Relaxed surfaces of FeCo (R-3m)

Miller indices refer to the conventional cell with roughly a = 2.5 Å, c = 12.3 Å. A slab's termination, or an adsorbate's site, needn't be the most stable one. Unless it was free, the lattice is the bulk crystal's, which may come from another functional.

A (0001) slab (4 Co and 4 Fe atoms, net moment 19 μB), relaxed in r2SCAN with the first 4 atoms held:
8
Lattice="2.6138 0 0 -1.3069 2.2637 0 0 0 27.8282" pbc="T T F"
Co 0 1.509 10.981
Fe 0 0 12.936
Co 1.307 0.755 14.892
Fe 0 1.509 16.847
Co 0 0 7.155
Fe 1.307 0.755 8.996
Co 0 0 18.8
Fe 1.307 0.755 20.746
